Relaxed structures from a DFT study of interstitial W at the Lomer edge dislocation in Si (Fd-3m)

They can include metastable forms and reference structures, such as a clean host or a free molecule. Learned potentials proposed many of the starting structures, and made any amorphous part.

The defect in the dipole's cell (Si560W), relaxed in r2SCAN:
561
Lattice="19.118 -19.3038 -1.9265 19.1181 19.3038 1.9234 0 0 15.3992" pbc="T T T"
Si 33.272 -4.651 -0.065
Si 19.251 -17.205 0.029
Si 17.432 -15.812 0.01
Si 21.255 -15.835 0.009
Si 15.892 -11.681 0
Si 19.642 -11.717 0.012
Si 23.474 -11.727 0.004
Si 12.127 -11.564 -0.001
Si 25.446 -10.371 0.003
Si 14.047 -10.296 0
Si 17.781 -10.318 0.001
Si 21.56 -10.332 0.005
Si 8.271 -6.478 0
Si 12.109 -6.476 0
Si 15.815 -6.313 0.001
Si 19.511 -6.197 0.001
Si 23.365 -6.176 0.004
Si 27.278 -6.1 0.03
Si 31.24 -6.017 -0.009
Si 10.189 -5.241 0
Si 6.489 -5.026 0
Si 13.89 -5.025 0
Si 17.562 -4.815 -0.001
Si 21.369 -4.809 0
Si 25.245 -4.754 0.005
Si 29.195 -4.659 0.03
Si 9.01 -1.247 0
Si 11.389 -1.246 0
Si 5.437 -0.763 0.002
Si 14.972 -0.762 -0.001
Si 1.584 -0.7 0.003
Si 18.838 -0.706 0
Si 22.705 -0.667 -0.001
Si 26.644 -0.553 -0.002
Si 36.097 -0.573 0.034
Si 31.546 -1.909 1.827
Si 18.862 -18.584 1.924
Si 17.592 -14.468 1.937
Si 21.413 -14.478 1.934
Si 19.545 -13.095 1.929
Si 23.409 -13.126 1.929
Si 15.822 -12.997 1.922
Si 10.191 -9.021 1.925
Si 14.043 -9.014 1.926
Si 17.773 -8.985 1.927
Si 25.426 -8.954 1.938
Si 21.544 -8.949 1.93
Si 29.303 -8.925 1.925
Si 8.261 -7.754 1.925
Si 12.12 -7.752 1.925
Si 15.884 -7.624 1.926
Si 19.615 -7.562 1.926
Si 23.458 -7.571 1.931
Si 27.339 -7.519 1.946
Si 10.194 -3.994 1.925
Si 6.586 -3.725 1.925
Si 13.803 -3.723 1.925
Si 17.38 -3.458 1.924
Si 21.202 -3.435 1.924
Si 25.144 -3.345 1.922
Si 33.448 -3.33 1.902
Si 29.287 -3.13 1.906
Si 8.506 -2.478 1.924
Si 11.882 -2.479 1.925
Si 4.994 -2.096 1.925
Si 15.396 -2.096 1.924
Si 19.188 -2.05 1.924
Si 23.042 -2.021 1.924
Si 35.567 -1.986 1.904
Si 27.043 -1.904 1.92
Si 7.954 1.899 1.926
Si 12.451 1.899 1.925
Si 3.96 2.03 1.929
Si 16.448 2.026 1.924
Si 20.304 2.058 1.924
Si 24.101 2.096 1.923
Si 27.633 2.449 1.904
Si 31.021 2.405 1.889
Si 10.202 3.117 1.925
Si 6.061 3.35 1.926
Si 14.345 3.348 1.925
Si 18.289 3.443 1.924
Si 22.116 3.462 1.924
Si 25.713 3.705 1.917
Si 32.903 3.718 1.912
Si 29.341 3.944 1.903
Si 8.26 7.487 1.926
Si 12.131 7.492 1.924
Si 16.033 7.581 1.924
Si 19.874 7.571 1.923
Si 23.614 7.618 1.922
Si 27.385 7.731 1.921
Si 10.191 8.932 1.925
Si 14.053 8.948 1.923
Si 17.949 8.969 1.922
Si 21.724 8.984 1.922
Si 25.462 8.999 1.922
Si 29.312 9.004 1.922
Si 23.679 12.99 1.924
Si 19.971 13.111 1.927
Si 16.049 13.19 1.9
Si 18.092 14.488 1.946
Si 21.928 14.49 1.924
Si 34.55 2.15 1.99
Si 19.208 -17.243 3.848
Si 21.226 -15.862 3.847
Si 17.394 -15.844 3.848
Si 15.887 -11.686 3.85
Si 19.631 -11.728 3.85
Si 12.121 -11.571 3.849
Si 14.041 -10.301 3.849
Si 17.775 -10.322 3.85
Si 8.273 -6.477 3.85
Si 12.111 -6.475 3.849
Si 15.821 -6.31 3.849
Si 19.522 -6.192 3.849
Si 23.39 -6.162 3.849
Si 27.339 -6.04 3.848
Si 31.269 -6.023 3.841
Si 10.191 -5.24 3.849
Si 6.491 -5.026 3.849
Si 13.893 -5.024 3.849
Si 17.571 -4.814 3.848
Si 21.386 -4.805 3.848
Si 25.28 -4.738 3.848
Si 33.336 -4.722 3.837
Si 29.299 -4.573 3.841
Si 9.005 -1.246 3.849
Si 11.386 -1.244 3.85
Si 5.419 -0.764 3.85
Si 14.974 -0.762 3.849
Si 18.843 -0.707 3.849
Si 22.714 -0.667 3.849
Si 35.912 -0.659 3.845
Si 26.658 -0.552 3.845
Si 31.94 -0.574 3.8
Si 7.553 0.547 3.849
Si 12.841 0.547 3.849
Si 3.615 0.673 3.85
Si 16.781 0.672 3.849
Si 20.652 0.713 3.848
Si 24.525 0.763 3.848
Si 28.122 1.233 3.843
Si 30.505 1.228 3.845
Si 14.219 4.747 3.849
Si 18.109 4.814 3.849
Si 21.925 4.819 3.848
Si 25.613 5.009 3.843
Si 33.014 5.013 3.845
Si 29.324 5.201 3.831
Si 12.159 6.044 3.85
Si 16.109 6.177 3.849
Si 19.974 6.202 3.848
Si 23.686 6.303 3.846
Si 27.405 6.447 3.84
Si 31.229 6.46 3.845
Si 21.722 10.318 3.849
Si 25.459 10.282 3.85
Si 14.045 10.387 3.846
Si 17.936 10.372 3.839
Si 23.615 11.674 3.849
Si 12.115 11.835 3.841
Si 16.014 11.77 3.83
Si 22.123 15.847 3.848
Si 18.287 15.892 3.844
Si 20.317 17.26 3.847
Si 23.47 -11.73 3.853
Si 25.443 -10.376 3.857
Si 21.553 -10.34 3.85
Si 1.551 -0.703 3.85
Si 34.084 0.744 3.854
Si 10.2 4.578 3.85
Si 6.18 4.747 3.852
Si 8.239 6.041 3.851
Si 19.877 11.743 3.85
Si 18.862 -18.584 5.772
Si 17.591 -14.47 5.759
Si 21.409 -14.483 5.762
Si 19.543 -13.097 5.767
Si 23.404 -13.134 5.768
Si 15.821 -12.998 5.776
Si 10.193 -9.021 5.774
Si 14.045 -9.013 5.772
Si 17.777 -8.983 5.772
Si 21.552 -8.944 5.769
Si 25.446 -8.932 5.772
Si 29.313 -8.917 5.772
Si 8.262 -7.753 5.774
Si 12.121 -7.751 5.773
Si 15.887 -7.624 5.772
Si 19.621 -7.56 5.772
Si 23.468 -7.563 5.77
Si 27.369 -7.482 5.772
Si 10.194 -3.994 5.774
Si 6.585 -3.724 5.774
Si 13.803 -3.722 5.774
Si 17.383 -3.458 5.773
Si 21.208 -3.435 5.773
Si 25.155 -3.342 5.773
Si 33.459 -3.34 5.772
Si 29.303 -3.118 5.773
Si 8.506 -2.479 5.774
Si 11.882 -2.478 5.774
Si 4.991 -2.098 5.774
Si 15.398 -2.096 5.773
Si 19.192 -2.051 5.773
Si 23.049 -2.02 5.773
Si 35.568 -2.016 5.772
Si 27.052 -1.898 5.773
Si 31.563 -1.899 5.772
Si 7.947 1.897 5.774
Si 12.451 1.898 5.774
Si 3.949 2.026 5.774
Si 16.449 2.026 5.774
Si 20.304 2.058 5.773
Si 24.101 2.096 5.774
Si 34.52 2.096 5.772
Si 27.626 2.464 5.772
Si 31.003 2.457 5.773
Si 10.2 3.115 5.774
Si 6.054 3.346 5.774
Si 14.344 3.348 5.774
Si 18.288 3.443 5.774
Si 22.115 3.463 5.774
Si 25.705 3.712 5.773
Si 32.917 3.713 5.772
Si 29.318 3.976 5.772
Si 8.26 7.487 5.776
Si 12.132 7.492 5.774
Si 16.034 7.582 5.773
Si 19.872 7.574 5.77
Si 23.615 7.615 5.774
Si 27.39 7.718 5.773
Si 10.195 8.933 5.776
Si 14.055 8.95 5.772
Si 17.947 8.975 5.767
Si 21.726 8.983 5.774
Si 25.467 8.991 5.773
Si 29.31 9 5.773
Si 23.682 12.99 5.772
Si 19.972 13.119 5.77
Si 16.102 13.15 5.77
Si 18.106 14.511 5.768
Si 21.93 14.488 5.773
Si 19.25 -17.207 7.669
Si 17.432 -15.813 7.686
Si 21.254 -15.838 7.687
Si 15.892 -11.681 7.697
Si 19.641 -11.719 7.683
Si 23.471 -11.731 7.687
Si 12.127 -11.564 7.698
Si 25.444 -10.378 7.685
Si 14.046 -10.296 7.697
Si 17.78 -10.319 7.695
Si 21.559 -10.334 7.688
Si 8.273 -6.477 7.698
Si 12.112 -6.476 7.698
Si 15.82 -6.312 7.697
Si 19.522 -6.194 7.697
Si 23.388 -6.165 7.696
Si 27.338 -6.041 7.697
Si 31.269 -6.024 7.703
Si 10.192 -5.241 7.698
Si 6.491 -5.026 7.698
Si 13.893 -5.025 7.698
Si 17.571 -4.815 7.697
Si 21.385 -4.806 7.697
Si 25.278 -4.741 7.697
Si 33.335 -4.722 7.708
Si 29.298 -4.574 7.703
Si 9.005 -1.246 7.698
Si 11.386 -1.244 7.699
Si 5.419 -0.764 7.699
Si 14.974 -0.763 7.698
Si 1.55 -0.704 7.698
Si 18.843 -0.707 7.698
Si 22.714 -0.667 7.698
Si 35.912 -0.66 7.698
Si 26.658 -0.552 7.7
Si 31.941 -0.574 7.744
Si 7.553 0.547 7.699
Si 12.841 0.547 7.698
Si 3.615 0.672 7.699
Si 16.781 0.672 7.698
Si 20.652 0.713 7.698
Si 34.084 0.744 7.69
Si 24.525 0.763 7.699
Si 28.122 1.233 7.702
Si 30.505 1.228 7.701
Si 10.201 4.577 7.698
Si 6.179 4.744 7.697
Si 14.22 4.747 7.699
Si 18.109 4.815 7.698
Si 21.923 4.822 7.698
Si 25.613 5.008 7.703
Si 33.013 5.013 7.699
Si 29.323 5.2 7.714
Si 8.239 6.038 7.698
Si 12.16 6.043 7.698
Si 16.109 6.179 7.699
Si 19.97 6.207 7.698
Si 23.686 6.302 7.7
Si 27.404 6.446 7.705
Si 31.228 6.459 7.7
Si 21.721 10.324 7.698
Si 25.46 10.282 7.696
Si 14.054 10.383 7.699
Si 17.95 10.359 7.699
Si 16.034 11.749 7.699
Si 23.617 11.675 7.696
Si 12.13 11.837 7.699
Si 19.875 11.752 7.698
Si 22.121 15.845 7.698
Si 18.292 15.875 7.698
Si 20.313 17.254 7.698
Si 18.967 -18.503 9.61
Si 21.427 -14.47 9.613
Si 17.629 -14.433 9.595
Si 19.57 -13.07 9.608
Si 23.418 -13.122 9.617
Si 15.833 -12.991 9.624
Si 10.192 -9.019 9.623
Si 14.045 -9.013 9.623
Si 17.776 -8.985 9.621
Si 21.543 -8.953 9.617
Si 25.425 -8.957 9.607
Si 29.302 -8.926 9.619
Si 8.261 -7.752 9.623
Si 12.121 -7.751 9.623
Si 15.886 -7.625 9.622
Si 19.617 -7.563 9.62
Si 23.456 -7.574 9.615
Si 27.338 -7.521 9.599
Si 10.194 -3.995 9.623
Si 6.586 -3.725 9.623
Si 13.803 -3.724 9.623
Si 17.38 -3.459 9.622
Si 21.201 -3.436 9.622
Si 25.143 -3.346 9.622
Si 33.448 -3.331 9.643
Si 29.287 -3.13 9.638
Si 8.506 -2.479 9.623
Si 11.882 -2.48 9.623
Si 4.994 -2.097 9.624
Si 15.396 -2.097 9.623
Si 19.188 -2.051 9.622
Si 23.042 -2.021 9.622
Si 35.567 -1.986 9.639
Si 27.042 -1.905 9.625
Si 7.954 1.899 9.622
Si 12.452 1.898 9.623
Si 3.96 2.029 9.62
Si 16.449 2.026 9.623
Si 20.304 2.058 9.622
Si 24.1 2.097 9.623
Si 34.55 2.149 9.554
Si 27.633 2.449 9.641
Si 10.203 3.116 9.623
Si 6.061 3.348 9.622
Si 14.345 3.349 9.623
Si 18.288 3.443 9.623
Si 22.115 3.464 9.622
Si 25.713 3.705 9.629
Si 32.903 3.717 9.633
Si 29.341 3.944 9.643
Si 8.262 7.487 9.62
Si 12.133 7.492 9.623
Si 16.034 7.582 9.625
Si 19.872 7.574 9.627
Si 23.614 7.618 9.623
Si 27.385 7.731 9.625
Si 10.195 8.932 9.621
Si 14.055 8.949 9.626
Si 17.947 8.975 9.63
Si 21.724 8.984 9.622
Si 25.462 8.999 9.623
Si 29.312 9.003 9.622
Si 23.682 12.99 9.622
Si 19.972 13.119 9.626
Si 16.102 13.15 9.627
Si 18.106 14.511 9.628
Si 21.931 14.488 9.623
Si 31.546 -1.909 9.717
Si 31.021 2.404 9.657
Si 19.312 -17.189 11.548
Si 21.297 -15.825 11.547
Si 17.559 -15.727 11.548
Si 15.895 -11.679 11.548
Si 19.639 -11.722 11.547
Si 23.474 -11.728 11.546
Si 12.126 -11.562 11.549
Si 25.446 -10.372 11.544
Si 14.047 -10.296 11.548
Si 17.783 -10.316 11.548
Si 21.558 -10.335 11.546
Si 8.271 -6.477 11.549
Si 12.109 -6.476 11.548
Si 15.816 -6.313 11.547
Si 19.511 -6.198 11.545
Si 23.364 -6.177 11.541
Si 27.278 -6.101 11.514
Si 10.19 -5.24 11.548
Si 6.489 -5.026 11.548
Si 13.89 -5.025 11.548
Si 17.563 -4.816 11.547
Si 21.369 -4.809 11.546
Si 25.244 -4.755 11.54
Si 29.195 -4.66 11.515
Si 9.01 -1.247 11.547
Si 11.389 -1.247 11.549
Si 5.437 -0.763 11.547
Si 14.972 -0.763 11.547
Si 1.584 -0.701 11.546
Si 18.838 -0.707 11.547
Si 22.705 -0.668 11.546
Si 26.643 -0.553 11.547
Si 36.096 -0.575 11.51
Si 7.566 0.55 11.548
Si 12.841 0.547 11.548
Si 3.64 0.679 11.549
Si 16.779 0.672 11.547
Si 20.648 0.713 11.547
Si 24.519 0.761 11.546
Si 10.203 4.578 11.548
Si 6.187 4.748 11.546
Si 14.221 4.747 11.549
Si 18.111 4.814 11.548
Si 21.927 4.819 11.549
Si 8.243 6.042 11.546
Si 12.161 6.044 11.548
Si 16.11 6.177 11.549
Si 19.975 6.202 11.549
Si 23.686 6.304 11.549
Si 27.404 6.452 11.549
Si 31.236 6.466 11.547
Si 21.721 10.32 11.547
Si 25.457 10.286 11.548
Si 19.876 11.743 11.546
Si 23.613 11.677 11.547
Si 22.123 15.846 11.548
Si 20.317 17.26 11.548
Si 31.24 -6.018 11.554
Si 33.272 -4.651 11.61
Si 34.32 0.954 11.561
Si 30.55 1.135 11.58
Si 28.152 1.206 11.56
Si 25.614 5.011 11.551
Si 33.024 5.02 11.555
Si 29.327 5.215 11.552
Si 14.045 10.386 11.552
Si 17.936 10.372 11.558
Si 12.114 11.834 11.556
Si 16.014 11.77 11.568
Si 18.287 15.892 11.552
Si 31.814 -0.808 11.844
Si 18.968 -18.502 13.486
Si 21.427 -14.469 13.481
Si 17.629 -14.433 13.5
Si 19.57 -13.069 13.487
Si 23.418 -13.121 13.476
Si 15.833 -12.991 13.473
Si 10.192 -9.018 13.474
Si 14.045 -9.013 13.474
Si 17.776 -8.984 13.474
Si 21.544 -8.951 13.474
Si 25.431 -8.946 13.473
Si 29.3 -8.925 13.472
Si 8.26 -7.752 13.474
Si 12.121 -7.75 13.474
Si 15.886 -7.624 13.474
Si 19.617 -7.561 13.473
Si 23.457 -7.569 13.473
Si 27.346 -7.504 13.472
Si 10.194 -3.996 13.474
Si 6.593 -3.726 13.474
Si 13.799 -3.725 13.473
Si 17.364 -3.461 13.473
Si 21.16 -3.443 13.472
Si 25.037 -3.37 13.472
Si 28.898 -3.335 13.472
Si 33.102 -3.117 13.472
Si 8.51 -2.478 13.473
Si 11.881 -2.481 13.474
Si 30.921 -2.199 13.472
Si 5.009 -2.092 13.474
Si 15.387 -2.096 13.473
Si 19.166 -2.052 13.473
Si 22.985 -2.028 13.473
Si 26.885 -1.933 13.472
Si 35.928 -1.854 13.472
W 33.95 -0.517 13.471
Si 7.965 1.9 13.473
Si 12.455 1.898 13.473
Si 3.989 2.032 13.474
Si 16.451 2.026 13.473
Si 20.309 2.058 13.473
Si 24.11 2.096 13.473
Si 34.734 2.275 13.472
Si 31.04 2.422 13.473
Si 27.655 2.461 13.472
Si 10.209 3.117 13.473
Si 14.347 3.348 13.474
Si 6.079 3.352 13.473
Si 18.292 3.442 13.473
Si 22.122 3.462 13.473
Si 25.725 3.705 13.473
Si 32.947 3.703 13.472
Si 29.362 3.961 13.472
Si 8.26 7.486 13.473
Si 12.131 7.491 13.474
Si 16.033 7.58 13.474
Si 19.874 7.571 13.473
Si 23.613 7.619 13.473
Si 27.386 7.732 13.473
Si 10.191 8.931 13.473
Si 14.053 8.948 13.475
Si 17.949 8.969 13.475
Si 21.724 8.984 13.473
Si 25.462 9 13.473
Si 29.311 9.005 13.472
Si 23.678 12.991 13.472
Si 19.97 13.111 13.47
Si 16.048 13.19 13.498
Si 18.092 14.488 13.451
Si 21.927 14.491 13.473
Si 31.815 -0.807 15.1
Si 12.841 0.548 15.399
Si 7.566 0.55 15.399
Si 3.64 0.679 15.399
Si 16.779 0.672 15.398
Si 20.648 0.713 15.398
Si 24.52 0.761 15.399
Si 34.319 0.954 15.382
Si 30.551 1.136 15.366
Si 28.153 1.207 15.384
Si 10.203 4.578 15.399
Si 6.187 4.748 15.401
Si 14.22 4.746 15.399
Si 18.11 4.814 15.398
Si 21.927 4.818 15.398
Si 25.615 5.011 15.394
Si 33.024 5.02 15.388
Si 29.327 5.214 15.392
Si 8.243 6.042 15.4
Si 12.16 6.044 15.399
Si 16.11 6.176 15.399
Si 19.975 6.201 15.398
Si 23.687 6.303 15.396
Si 27.404 6.452 15.396
Si 31.237 6.466 15.396
Si 21.719 10.323 15.397
Si 25.457 10.286 15.397
Si 14.044 10.385 15.398
Si 17.941 10.364 15.398
Si 19.872 11.746 15.398
Si 23.613 11.677 15.397
Si 12.111 11.832 15.398
Si 16.021 11.756 15.398
Si 18.376 15.795 15.398
Si 22.144 15.847 15.398
Si 20.34 17.261 15.398
